Relaxed structures: P-3m1 Ni2In3(01-11) on Pm-3m HfIr3(110)

3 cells of Ni2In3(01-11) on 4 of HfIr3(110), with [11-2-3] along [1-11]; the film is strained by +3.6% and −1.2% in the plane and −0.6% along its normal. The learned potential PET-MAD placed the film on the substrate, for up to three pairs of terminations. DFT then relaxed up to 6 Å on each side of the interface, with the rest of the substrate held and the rest of the film rigid, and the same atoms of each slab alone.

The interface (20 Hf, 36 In, 60 Ir and 24 Ni atoms), relaxed in r2SCAN+rVV10:
140
Lattice="3.926 5.5522 0 -11.778 5.5522 0 0 0 38.4" pbc="T T F"
Hf -3.926 2.776 6.817
Hf 0 2.776 6.817
Ir -7.851 5.548 6.834
Ir -3.925 5.548 6.834
Ir 0.001 5.548 6.834
Hf -7.852 8.328 6.817
Hf -3.926 8.328 6.817
Ir -7.851 11.1 6.834
Ir -1.963 1.383 8.054
Ir -5.888 4.165 8.051
Ir -1.962 4.165 8.051
Ir 1.964 4.165 8.051
Ir -9.815 6.935 8.054
Ir -5.889 6.935 8.054
Ir -1.963 6.935 8.054
Ir -5.888 9.717 8.051
Ir -3.924 2.775 9.462
Ir 0.002 2.775 9.462
Hf -7.854 5.552 9.517
Hf -3.929 5.552 9.517
Hf -0.003 5.552 9.517
Hf 3.924 5.552 9.517
Ir -7.85 8.327 9.462
Ir -3.924 8.327 9.462
Ir -1.963 1.394 10.877
Ir -5.889 4.156 10.878
Ir -1.963 4.156 10.878
Ir 1.963 4.156 10.878
Ir -9.815 6.946 10.877
Ir -5.889 6.946 10.877
Ir -1.963 6.946 10.877
Ir -5.889 9.708 10.878
Ir 0 0 12.272
Hf -3.926 2.776 12.272
Hf 0 2.776 12.272
Ir -7.852 5.552 12.272
Ir -3.926 5.552 12.272
Ir 0 5.552 12.272
Hf -7.852 8.328 12.272
Hf -3.926 8.328 12.272
Ir -1.963 1.388 13.66
Ir -5.889 4.164 13.66
Ir -1.963 4.164 13.66
Ir 1.963 4.164 13.66
Ir -9.815 6.94 13.66
Ir -5.889 6.94 13.66
Ir -1.963 6.94 13.66
Ir -5.889 9.716 13.66
Ir -0.007 2.779 15.043
Hf -3.925 5.548 15.048
Hf -0.009 5.547 15.038
Hf -7.852 5.554 15.027
Ir -7.844 8.33 15.046
Ir -3.932 2.773 15.059
Hf -11.772 5.553 15.053
Ir -3.92 8.322 15.055
Ir -1.978 1.396 16.43
Ir -1.987 4.14 16.434
Ir -5.892 4.15 16.416
Ir 1.968 4.168 16.445
Ir -5.875 6.948 16.424
Ir -9.807 6.953 16.437
Ir -5.87 9.711 16.449
Ir -1.977 6.928 16.45
Hf 0.022 2.79 17.786
Ir -3.931 5.536 17.84
Ir -11.744 5.55 17.824
Ir -7.878 5.573 17.791
Ir -0.016 5.552 17.814
Hf -7.832 8.328 17.803
Hf -3.904 8.339 17.847
Hf -3.995 2.748 17.861
Ir -1.9 1.291 19.098
Ir -5.911 4.349 19.085
Ir -1.977 4.044 19.188
Ir 2.048 4.105 19.239
Ir -2.046 6.795 19.228
Ir -9.847 6.971 19.248
Ir -5.866 7 19.171
Ir -5.892 9.792 19.221
Ni -0.126 2.705 20.442
In 0.138 5.358 20.519
Ni -7.757 8.527 20.524
In -7.818 5.845 20.579
In -0.08 0.077 20.797
In -4.986 2.961 21.043
Ni -2.525 2.279 21.189
Ni -5.095 5.643 21.197
In -5.189 8.264 21.448
In -2.651 4.806 21.674
In -9.825 7.983 22.019
Ni -9.67 5.186 22.184
Ni -2.967 7.229 22.334
In -6.837 4.377 22.783
In -0.27 6.56 22.949
In -7.475 9.529 23.524
In -1.787 2.413 23.65
In -4.662 6.022 23.841
Ni 0.629 1.378 24.021
Ni -4.75 8.745 24.068
Ni -2.015 5.146 24.214
In 0.384 3.977 24.635
In -8.91 5.806 24.639
In -2.361 7.703 24.808
Ni -9.094 8.439 25.216
Ni -6.472 4.808 25.315
Ni 0.18 6.559 25.384
In -3.76 3.773 25.608
In 2.78 5.666 25.555
In -6.495 7.587 25.607
In 1.018 1.704 26.814
In -1.6 5.405 26.814
In -4.217 9.107 26.814
Ni -5.516 2.634 27.153
Ni 1.028 4.485 27.153
Ni -8.133 6.335 27.153
In -3.146 1.535 27.752
In -5.763 5.236 27.752
In -8.38 8.938 27.752
Ni -0.745 0.456 28.279
Ni -3.362 4.158 28.279
Ni -5.979 7.859 28.279
In -0.762 3.221 28.62
In -9.922 5.072 28.62
In -3.379 6.923 28.62
In -5.037 2.972 29.841
In 1.507 4.823 29.841
In -7.654 6.674 29.841
Ni -2.418 2.048 30.233
Ni -5.036 5.749 30.233
Ni -7.653 9.451 30.233
In -0.135 0.888 30.957
In -2.752 4.59 30.957
In -5.369 8.291 30.957
Ni -0.319 3.535 31.139
Ni -9.479 5.386 31.139
Ni -2.936 7.237 31.139
In -6.94 4.402 31.59
In -0.396 6.253 31.59
In -9.557 8.104 31.59

The strained slab of P-3m1 Ni2In3(01-11) alone (36 In and 24 Ni atoms), relaxed in r2SCAN+rVV10:
60
Lattice="3.926 5.5522 0 -11.778 5.5522 0 0 0 24" pbc="T T F"
In -5.001 2.989 6.659
In 1.543 4.84 6.66
In -7.619 6.69 6.659
Ni -2.443 2.027 7.079
Ni -5.06 5.728 7.079
Ni -7.678 9.43 7.079
In -0.017 0.964 7.24
In -2.634 4.665 7.241
In -5.252 8.366 7.242
Ni -0.359 3.496 7.983
Ni -9.519 5.347 7.983
Ni -2.976 7.197 7.983
In -6.899 4.424 8.378
In -0.355 6.275 8.378
In -9.516 8.126 8.378
In -2.027 2.321 9.593
In -4.644 6.022 9.593
In -7.262 9.725 9.593
Ni 0.587 1.396 9.921
Ni -2.031 5.097 9.921
Ni -4.648 8.798 9.921
In 0.354 4.007 10.454
In -8.807 5.858 10.454
In -2.264 7.708 10.454
Ni -6.439 4.758 11.068
Ni 0.104 6.608 11.068
Ni -9.057 8.459 11.069
In -3.804 3.845 11.409
In 2.739 5.696 11.409
In -6.421 7.546 11.409
In 1.03 1.709 12.597
In -1.587 5.41 12.597
In -4.205 9.112 12.597
Ni -5.503 2.639 12.936
Ni 1.04 4.49 12.936
Ni -8.12 6.341 12.936
In -3.133 1.54 13.536
In -5.75 5.241 13.536
In -8.368 8.943 13.536
Ni -0.732 0.462 14.062
Ni -3.349 4.163 14.062
Ni -5.967 7.865 14.062
In -0.749 3.227 14.404
In -9.91 5.077 14.404
In -3.366 6.928 14.404
In -5.024 2.977 15.624
In 1.519 4.828 15.624
In -7.641 6.679 15.624
Ni -2.406 2.053 16.017
Ni -5.023 5.755 16.017
Ni -7.641 9.456 16.017
In -0.122 0.894 16.741
In -2.739 4.595 16.741
In -5.357 8.296 16.741
Ni -0.306 3.541 16.923
Ni -9.467 5.391 16.923
Ni -2.923 7.242 16.923
In -6.927 4.408 17.373
In -0.384 6.258 17.373
In -9.545 8.109 17.373

The interface (20 Hf, 36 In, 60 Ir and 24 Ni atoms), relaxed in r2SCAN+rVV10:
140
Lattice="3.926 5.5522 0 -11.778 5.5522 0 0 0 38.4" pbc="T T F"
Ir -1.963 1.401 6.793
Ir -5.886 4.157 6.791
Ir -1.96 4.157 6.791
Ir 1.966 4.157 6.791
Ir -9.815 6.953 6.793
Ir -5.889 6.953 6.793
Ir -1.963 6.953 6.793
Ir -5.886 9.709 6.791
Ir -3.923 2.779 7.991
Ir 0.003 2.779 7.991
Ir -7.849 8.332 7.991
Ir -3.923 8.332 7.991
Hf 0 0.004 8.05
Hf -7.852 5.557 8.05
Hf -3.926 5.557 8.05
Hf 0 5.556 8.05
Ir -1.962 1.38 9.437
Ir -5.89 4.173 9.438
Ir -1.964 4.173 9.438
Ir 1.962 4.173 9.438
Ir -9.814 6.932 9.437
Ir -5.888 6.932 9.437
Ir -1.962 6.932 9.437
Ir -5.89 9.725 9.438
Ir 0.002 0.001 10.829
Hf -3.928 2.778 10.82
Hf -0.002 2.778 10.82
Ir -7.85 5.553 10.829
Ir -3.924 5.553 10.829
Ir 0.002 5.553 10.829
Hf -7.854 8.33 10.82
Hf -3.928 8.33 10.82
Ir -1.963 1.388 12.211
Ir -5.889 4.164 12.211
Ir -1.963 4.164 12.211
Ir 1.963 4.164 12.211
Ir -9.815 6.94 12.211
Ir -5.889 6.94 12.211
Ir -1.963 6.94 12.211
Ir -5.889 9.716 12.211
Hf 0 0 13.599
Ir -3.926 2.776 13.599
Ir 0 2.776 13.599
Hf -7.852 5.552 13.599
Hf -3.926 5.552 13.599
Hf 0 5.552 13.599
Ir -7.852 8.328 13.599
Ir -3.926 8.328 13.599
Ir -1.952 1.391 14.984
Ir -5.899 4.167 14.994
Ir -1.951 4.167 14.993
Ir 1.964 4.166 14.991
Ir -9.812 6.941 14.994
Ir -5.898 6.933 14.998
Ir -1.962 6.943 14.986
Ir -5.89 9.716 14.988
Hf -3.906 2.791 16.3
Hf -3.955 8.321 16.324
Ir -7.844 11.1 16.348
Hf 0.012 2.783 16.379
Ir -3.924 5.548 16.389
Ir -7.861 5.552 16.42
Ir 0.01 5.568 16.396
Hf -7.842 8.329 16.366
Ir -1.937 1.416 17.805
Ir -5.918 4.136 17.804
Ir -1.916 4.17 17.797
Ir 1.954 4.179 17.786
Ir -5.913 6.893 17.823
Ir -9.798 6.992 17.783
Ir -1.958 6.992 17.764
Ir -5.874 9.673 17.821
Ir -3.901 2.767 19.013
Hf -3.885 5.513 19.045
Hf -11.717 5.583 18.965
Hf -0.007 5.647 19.086
Ir -7.855 8.335 19.13
Ir -3.892 8.296 19.109
Ir -0.022 2.801 19.249
Hf -7.99 5.503 19.161
Ni -1.868 1.472 20.472
In 2.079 4.125 20.575
Ni -5.98 9.756 20.559
In -6.022 7.123 20.673
In -1.716 4.146 21.114
In -4.46 3.159 21.482
In -10.8 6.626 21.464
Ni -3.886 5.762 21.558
In -3.717 8.521 21.731
Ni -8.432 5.512 22.134
Ni -1.793 6.668 22.216
Ni 0.539 3.45 22.383
In 0.742 6.088 22.479
In -8.338 8.112 22.551
In -5.988 5.185 22.857
In -6.227 9.777 23.56
In -1.134 2.229 23.699
Ni -10.24 6.983 24.04
Ni -1.019 5.046 24.091
In -3.498 6.145 24.103
Ni -3.581 8.974 24.249
In -1.156 7.818 24.579
In 1.324 3.983 24.738
In -7.983 5.933 24.809
Ni -8.029 8.566 25.224
Ni -5.431 4.852 25.347
Ni 1.111 6.605 25.257
In -0.147 0.159 25.601
In -5.47 7.693 25.62
In -2.72 3.814 25.663
In -7.116 3.616 26.825
In -0.573 5.466 26.825
In -9.734 7.317 26.825
Ni -4.489 2.695 27.164
Ni 2.055 4.546 27.164
Ni -7.106 6.397 27.164
In -2.119 1.596 27.763
In -4.736 5.297 27.763
In -7.353 8.999 27.763
Ni 0.282 0.518 28.29
Ni -2.335 4.219 28.29
Ni -4.952 7.921 28.29
In 0.265 3.283 28.631
In -8.895 5.134 28.631
In -2.352 6.984 28.631
In -4.01 3.034 29.852
In 2.534 4.884 29.852
In -6.627 6.735 29.852
Ni -1.392 2.109 30.244
Ni -4.009 5.811 30.244
Ni -6.626 9.512 30.244
In -1.725 4.651 30.968
In -10.886 6.502 30.968
In -4.342 8.353 30.968
Ni 0.708 3.597 31.15
Ni -8.452 5.447 31.15
Ni -1.909 7.298 31.15
In -5.913 4.464 31.601
In 0.63 6.314 31.601
In -8.53 8.165 31.601
